Relaxed surfaces of TaS2 (R3m)

Miller indices refer to the conventional cell with roughly a = 3.3 Å, c = 19.0 Å. A slab's termination, or an adsorbate's site, needn't be the most stable one. Unless it was free, the lattice is the bulk crystal's, which may come from another functional.

A (0001) slab with H added as an adsorbate (HS12Ta6), relaxed in r2SCAN with the first 9 atoms held:
19
Lattice="0 5.7389 0 -4.97 2.8694 0 0 0 24.0554" pbc="T T F"
S -3.313 1.913 6.188
S 0 1.913 6.188
S -1.657 4.782 6.188
Ta -1.657 0.956 7.748
Ta -3.313 3.826 7.748
Ta 0 3.826 7.748
S -3.313 1.913 9.304
S 0 1.913 9.304
S -1.657 4.782 9.304
S -1.657 2.869 12.516
S -3.313 5.739 12.516
S 0 0 12.64
Ta -3.248 1.875 14.081
Ta 0 1.988 14.081
Ta -1.722 4.745 14.081
S 0 0 15.557
S -1.657 2.869 15.672
S -3.313 5.739 15.672
H 0 0 16.905

A (0001) slab with H added as an adsorbate (HS12Ta6), relaxed in r2SCAN with the first 9 atoms held:
19
Lattice="0 5.7389 0 -4.97 2.8694 0 0 0 24.0554" pbc="T T F"
S 0 0 6.189
S -1.657 2.869 6.189
S -3.313 5.739 6.189
Ta -3.313 1.913 7.746
Ta 0 1.913 7.746
Ta -1.657 4.782 7.746
S 0 0 9.304
S -1.657 2.869 9.304
S -3.313 5.739 9.304
S -3.313 1.913 12.503
S -1.657 4.782 12.503
S 0 1.913 12.628
Ta -3.248 3.788 14.068
Ta 0 3.901 14.068
Ta -1.722 6.658 14.068
S 0 1.913 15.545
S -3.313 1.913 15.66
S -1.657 4.782 15.66
H 0 1.913 16.893

A (0001) slab with H added as an adsorbate (HS12Ta6), relaxed in r2SCAN with the first 9 atoms held:
19
Lattice="0 5.7389 0 -4.97 2.8694 0 0 0 24.0554" pbc="T T F"
S 0 0 6.189
S -1.657 2.869 6.189
S -3.313 5.739 6.189
Ta -3.313 1.913 7.746
Ta 0 1.913 7.746
Ta -1.657 4.782 7.746
S 0 0 9.304
S -1.657 2.869 9.304
S -3.313 5.739 9.304
S -3.272 1.889 12.599
S 0 1.96 12.599
S -1.698 4.759 12.599
H 0 0 14.173
Ta -1.619 0.935 14.171
Ta -3.351 3.804 14.171
Ta 0 3.869 14.171
S -3.273 1.89 15.746
S 0 1.96 15.746
S -1.697 4.759 15.746

A (0001) slab with H added as an adsorbate (HS16Ta8), relaxed in r2SCAN with the first 12 atoms held:
25
Lattice="6.6267 0 0 -3.3133 5.7389 0 0 0 24.0554" pbc="T T F"
S 0 0 6.189
S 3.313 0 6.189
S -1.657 2.869 6.189
S 1.657 2.869 6.189
Ta 0 1.913 7.746
Ta 3.313 1.913 7.746
Ta -1.657 4.782 7.746
Ta 1.657 4.782 7.746
S 0 0 9.304
S 3.313 0 9.304
S -1.657 2.869 9.304
S 1.657 2.869 9.304
S 3.313 1.934 12.514
S -1.675 4.772 12.514
S 1.675 4.772 12.514
S 0 1.913 12.68
Ta 1.769 0.892 14.09
Ta 4.858 0.892 14.09
Ta 3.313 3.826 14.083
Ta 0 3.955 14.09
S 0 1.913 15.524
S 3.313 1.932 15.684
S -1.673 4.773 15.684
S 1.673 4.773 15.684
H 0 1.913 16.876

A (0001) slab with N added as an adsorbate (NS16Ta8), relaxed in r2SCAN with the first 12 atoms held:
25
Lattice="6.6267 0 0 -3.3133 5.7389 0 0 0 24.0554" pbc="T T F"
S 0 1.913 6.188
S 3.313 1.913 6.188
S -1.657 4.782 6.188
S 1.657 4.782 6.188
Ta 1.657 0.956 7.748
Ta 4.97 0.956 7.748
Ta 0 3.826 7.748
Ta 3.313 3.826 7.748
S 0 1.913 9.304
S 3.313 1.913 9.304
S -1.657 4.782 9.304
S 1.657 4.782 9.304
S -0.003 0.02 12.634
S 3.34 0.015 12.606
S 1.619 2.848 12.585
S -1.64 2.857 12.634
Ta -1.639 4.792 14.131
Ta 0.054 1.944 14.203
Ta 3.259 1.945 14.163
Ta 1.657 4.719 14.163
S 3.473 0.092 15.709
S 1.642 2.861 15.78
S 4.861 2.892 15.846
S 3.278 5.634 15.846
N -1.853 4.669 16.225

A (0001) slab with N added as an adsorbate (NS16Ta8), relaxed in r2SCAN with the first 12 atoms held:
25
Lattice="6.6267 0 0 -3.3133 5.7389 0 0 0 24.0554" pbc="T T F"
S 0 1.913 6.188
S 3.313 1.913 6.188
S -1.657 4.782 6.188
S 1.657 4.782 6.188
Ta 1.657 0.956 7.748
Ta 4.97 0.956 7.748
Ta 0 3.826 7.748
Ta 3.313 3.826 7.748
S 0 1.913 9.304
S 3.313 1.913 9.304
S -1.657 4.782 9.304
S 1.657 4.782 9.304
S 3.313 0 12.575
S 1.686 2.886 12.595
S 4.941 2.886 12.595
S 3.313 5.705 12.595
Ta 0 1.913 14.064
Ta 3.313 1.853 14.166
Ta -1.605 4.812 14.166
Ta 1.605 4.812 14.166
S 3.313 0 15.762
S 1.689 2.888 15.771
S 4.937 2.888 15.771
S 3.313 5.701 15.771
N 0 1.913 16.15

A (0001) slab with N added as an adsorbate (NS16Ta8), relaxed in r2SCAN with the first 12 atoms held:
25
Lattice="6.6267 0 0 -3.3133 5.7389 0 0 0 24.0554" pbc="T T F"
S 0 0 6.189
S 3.313 0 6.189
S -1.657 2.869 6.189
S 1.657 2.869 6.189
Ta 0 1.913 7.746
Ta 3.313 1.913 7.746
Ta -1.657 4.782 7.746
Ta 1.657 4.782 7.746
S 0 0 9.304
S 3.313 0 9.304
S -1.657 2.869 9.304
S 1.657 2.869 9.304
S 0.052 1.943 12.55
S 3.397 1.943 12.551
S 1.725 4.84 12.551
S -1.588 4.822 12.721
Ta 5.041 0.997 14.137
Ta 1.725 1.11 14.138
Ta 0.167 3.809 14.138
Ta 3.286 3.81 14.137
S -1.586 4.823 15.612
S 0.053 1.944 15.722
S 3.399 1.944 15.721
S 1.726 4.841 15.721
N -1.586 4.823 17.125

A (0001) slab with N added as an adsorbate (NS16Ta8), relaxed in r2SCAN with the first 12 atoms held:
25
Lattice="6.6267 0 0 -3.3133 5.7389 0 0 0 24.0554" pbc="T T F"
S 0 0 6.189
S 3.313 0 6.189
S -1.657 2.869 6.189
S 1.657 2.869 6.189
Ta 0 1.913 7.746
Ta 3.313 1.913 7.746
Ta -1.657 4.782 7.746
Ta 1.657 4.782 7.746
S 0 0 9.304
S 3.313 0 9.304
S -1.657 2.869 9.304
S 1.657 2.869 9.304
S 3.313 1.913 12.502
S 0 1.985 12.522
S -1.594 4.746 12.522
S 1.594 4.746 12.522
N 0 0 14.124
Ta 1.718 0.992 14.12
Ta 4.909 0.992 14.12
Ta 0 3.826 14.114
Ta 3.313 3.756 14.12
S 3.313 1.913 15.743
S 0 1.989 15.716
S -1.591 4.745 15.716
S 1.591 4.745 15.716

A (0001) slab with S added as an adsorbate (S17Ta8), relaxed in r2SCAN with the first 12 atoms held:
25
Lattice="6.6267 0 0 -3.3133 5.7389 0 0 0 24.0554" pbc="T T F"
S 0 0 6.189
S 3.313 0 6.189
S -1.657 2.869 6.189
S 1.657 2.869 6.189
Ta 0 1.913 7.746
Ta 3.313 1.913 7.746
Ta -1.657 4.782 7.746
Ta 1.657 4.782 7.746
S 0 0 9.304
S 3.313 0 9.304
S -1.657 2.869 9.304
S 1.657 2.869 9.304
S 3.313 1.939 12.551
S -1.679 4.769 12.551
S 1.679 4.769 12.551
S 0 1.913 12.718
Ta 1.759 0.897 14.126
Ta 4.867 0.897 14.126
Ta 3.313 3.826 14.141
Ta 0 3.945 14.126
S 0 1.913 15.591
S 3.313 1.928 15.72
S -1.67 4.775 15.72
S 1.67 4.775 15.72
S 0 1.913 17.538

A (0001) slab with S added as an adsorbate (S17Ta8), relaxed in r2SCAN with the first 12 atoms held:
25
Lattice="6.6267 0 0 -3.3133 5.7389 0 0 0 24.0554" pbc="T T F"
S 0 1.913 6.188
S 3.313 1.913 6.188
S -1.657 4.782 6.188
S 1.657 4.782 6.188
Ta 1.657 0.956 7.748
Ta 4.97 0.956 7.748
Ta 0 3.826 7.748
Ta 3.313 3.826 7.748
S 0 1.913 9.304
S 3.313 1.913 9.304
S -1.657 4.782 9.304
S 1.657 4.782 9.304
S 3.313 0.025 12.571
S 1.679 2.857 12.571
S 4.948 2.857 12.571
S 0 0 12.736
Ta 0 2.031 14.146
Ta -1.554 4.723 14.146
Ta 1.554 4.723 14.146
Ta 3.313 1.913 14.161
S 0 0 15.611
S 3.313 0.014 15.739
S 1.669 2.862 15.739
S 4.958 2.862 15.739
S 0 0 17.558

A (0001) slab with Cl added as an adsorbate (ClS16Ta8), relaxed in r2SCAN with the first 12 atoms held:
25
Lattice="6.6267 0 0 -3.3133 5.7389 0 0 0 24.0554" pbc="T T F"
S 0 0 6.189
S 3.313 0 6.189
S -1.657 2.869 6.189
S 1.657 2.869 6.189
Ta 0 1.913 7.746
Ta 3.313 1.913 7.746
Ta -1.657 4.782 7.746
Ta 1.657 4.782 7.746
S 0 0 9.304
S 3.313 0 9.304
S -1.657 2.869 9.304
S 1.657 2.869 9.304
S 3.313 1.938 12.485
S -1.678 4.77 12.485
S 1.678 4.77 12.485
S 0 1.913 12.69
Ta 1.785 0.883 14.068
Ta 4.842 0.883 14.068
Ta 3.313 3.826 14.067
Ta 0 3.974 14.068
S 0 1.913 15.442
S 3.313 1.931 15.666
S -1.672 4.773 15.666
S 1.672 4.773 15.666
Cl 0 1.913 17.474
